Relaxed point defects in EuRh2B2N (I4/mmm)

Each is one defect in a periodic cell, named by the atoms that it adds and removes. Nearby atoms may have rearranged, and its site needn't be the most stable one. Unless it was free, the lattice is the bulk crystal's, which may come from another functional.

One N vacancy (B18Eu9N8Rh18, net moment 60.5 μB), relaxed in r2SCAN:
53
Lattice="-5.7566 -5.7566 -5.0129 -5.7566 5.7566 -5.0129 5.7566 5.7566 -5.0129" pbc="T T T"
Rh -5.757 3.811 -12.533
Rh -3.811 5.757 -12.533
B -5.757 1.9 -11.46
B -1.935 1.935 -11.464
B -1.9 5.757 -11.46
N -5.757 1.897 -10.026
N -1.932 1.932 -10.026
Eu -3.81 3.81 -10.026
N -1.897 5.757 -10.026
B -5.757 1.9 -8.592
B -1.935 1.935 -8.587
B -1.9 5.757 -8.592
Rh -7.673 -1.917 -7.519
Rh -3.84 -1.917 -7.519
Rh -5.757 0 -7.519
Rh -1.946 0 -7.52
Rh -7.673 1.917 -7.519
Rh -3.84 1.917 -7.519
Rh 0 1.946 -7.52
Rh -5.757 3.811 -7.519
Rh -1.917 3.84 -7.519
Rh 1.917 3.84 -7.519
Rh -3.811 5.757 -7.519
Rh 0 5.757 -7.519
Rh -1.917 7.673 -7.519
Rh 1.917 7.673 -7.519
B 0 0 -6.954
B -3.822 -3.822 -6.451
B -3.822 3.822 -6.451
B 3.822 3.822 -6.451
B -3.857 0 -6.447
B 0 3.857 -6.447
N -3.824 -3.824 -5.013
Eu -5.757 -1.907 -5.013
Eu -1.946 -1.946 -5.013
N -3.86 0 -5.013
Eu -5.757 1.907 -5.013
Eu -1.946 1.946 -5.013
Eu 1.946 1.946 -5.013
N -3.824 3.824 -5.013
N 3.824 3.824 -5.013
N 0 3.86 -5.013
Eu -1.907 5.757 -5.013
Eu 1.907 5.757 -5.013
B -3.822 -3.822 -3.574
B -3.857 0 -3.579
B -3.822 3.822 -3.574
B 3.822 3.822 -3.574
B 0 3.857 -3.579
B 0 0 -3.071
Rh -1.946 0 -2.506
Rh 0 1.946 -2.506
Eu 0 0 0
